Relaxed point defects in La2FeGaO6 (P21/c)

Each is one defect in a periodic cell, named by the atoms that it adds and removes. Nearby atoms may have rearranged, and its site needn't be the most stable one. Unless it was free, the lattice is the bulk crystal's, which may come from another functional.

One O vacancy (Fe8Ga8La16O47), relaxed in r2SCAN:
79
Lattice="7.8212 -5.5382 5.5389 -15.6424 0 -11.0777 7.8289 5.5382 -5.5363" pbc="T T T"
O -5.85 3.194 -13.892
Fe -7.827 2.76 -13.826
Ga -3.922 2.788 -13.847
O -3.618 4.312 -12.606
O -7.518 1.546 -12.286
O -4.199 1.518 -12.322
O -12.029 1.554 -12.29
La -1.952 2.804 -11.223
O -9.815 0.402 -11.007
O -1.981 0.396 -11.012
La -5.822 2.696 -10.948
O -0.302 3.978 -9.871
O -4.222 1.225 -9.538
O 0.288 1.202 -9.503
O -7.531 1.253 -9.545
La -9.795 -0.034 -8.46
O -5.845 -2.362 -8.382
La -1.963 -0.04 -8.446
O 1.986 3.17 -8.38
Fe -7.824 -2.765 -8.307
Fe -0.01 2.774 -8.304
O -1.998 2.358 -8.238
La -5.889 0.054 -8.145
La 1.954 0.056 -8.137
O -8.125 -1.201 -7.106
O -3.604 -1.228 -7.083
O 4.229 4.289 -7.073
O -0.332 -1.279 -6.979
O -4.249 1.54 -6.776
O 3.602 1.527 -6.771
O -7.548 -3.954 -6.724
O 0.271 1.63 -6.741
La -2.006 -2.755 -5.697
La 5.87 2.806 -5.706
O -5.839 -0.417 -5.586
O 1.955 -0.43 -5.554
Ga -3.921 0.001 -5.538
Fe 0.006 -0.029 -5.506
Ga 3.905 -0.003 -5.524
Fe 7.821 0.003 -5.53
O 5.833 0.417 -5.474
La -5.873 -2.801 -5.38
O -2.005 0.401 -5.441
La 1.948 2.737 -5.391
O -3.608 -1.537 -4.315
O 4.242 -1.535 -4.308
O 7.517 3.986 -4.319
O -4.236 -4.313 -3.992
O 3.591 1.237 -3.998
O 8.109 1.207 -3.951
O 0.267 1.17 -3.938
O 1.962 -2.344 -2.897
La -2.005 0.031 -2.912
La 5.854 -0.031 -2.921
O -1.97 -3.138 -2.779
Ga -3.914 -2.762 -2.78
Ga 3.899 -2.764 -2.773
Fe -0.015 -2.733 -2.805
O 5.831 2.365 -2.686
La 1.958 0.038 -2.614
La 9.772 0.021 -2.622
O -0.304 -1.17 -1.646
O 7.518 -1.186 -1.575
O 4.205 -1.233 -1.54
O 0.326 -4.007 -1.161
La 5.864 -2.746 -0.159
O 1.965 -0.401 -0.074
O 9.808 -0.405 -0.068
Ga 3.896 -0.008 0.003
Fe 7.814 0.006 -0.003
Ga 11.736 -0.016 0.007
La 1.948 -2.81 0.164
O 7.527 -1.556 1.204
O 4.215 -1.529 1.232
O 12.064 -1.544 1.229
O 3.576 -4.289 1.541
O 5.824 -3.133 2.835
Ga 11.723 -2.763 2.763
Fe 7.812 -5.534 5.532
